Relaxed point defects in Cu2CdSnSe4 (Pmn21)

Each is one defect in a periodic cell, named by the atoms that it adds and removes. Nearby atoms may have rearranged, and its site needn't be the most stable one. Unless it was free, the lattice is the bulk crystal's, which may come from another functional.

One Se vacancy (Cd6Cu12Se23Sn6), relaxed in r2SCAN:
47
Lattice="0 7.0642 -6.7517 8.2402 0 -6.7517 0 -7.0642 -13.5033" pbc="T T T"
Cu 6.207 -1.174 -23.602
Se 8.223 -2.272 -22.846
Se 6.295 1.061 -22.686
Cu 6.137 1.176 -20.304
Sn 4.065 -2.344 -20.235
Se 8.235 2.043 -19.465
Se 6.114 -1.055 -19.317
Se 2.063 -1.029 -19.272
Cu 5.66 -0.866 -17.035
Cu 1.999 -1.18 -16.869
Cd 4.062 2.27 -16.856
Sn 8.235 2.316 -16.897
Cd 4.153 -4.79 -16.843
Se 4.034 -2.229 -16.059
Se 2.005 -6.061 -15.873
Se 1.938 1.05 -15.926
Se 6.238 1.053 -15.838
Sn 4.134 -2.35 -13.47
Cu 2.103 1.192 -13.547
Sn 4.154 4.731 -13.476
Cd 8.221 4.673 -13.478
Cu 1.993 -5.832 -13.431
Cd 0 -2.484 -13.434
Cu 6.171 1.15 -13.398
Se 4.11 -4.829 -12.775
Se 4.128 2.245 -12.744
Se 6.255 -1.139 -12.629
Se 2.118 -1.033 -12.546
Se 6.143 6.046 -12.506
Se 0.002 -4.886 -12.438
Cu 2.588 -0.846 -10.268
Cu 6.236 -1.204 -10.188
Cu 2.046 5.853 -10.18
Cd 4.148 2.385 -10.07
Sn -0.001 -4.308 -9.769
Se 0.017 4.784 -9.401
Se 4.208 -2.234 -9.326
Se 4.12 4.932 -9.323
Se 6.234 1.009 -9.12
Se 2.012 1.08 -9.087
Cd 0.013 -2.569 -7.051
Cu 6.248 1.24 -6.676
Cu 2.072 1.141 -6.643
Se 4.123 2.231 -6.019
Se 2.016 -1.153 -5.88
Se 0.003 2.143 -5.896
Sn 0.005 2.313 -3.312
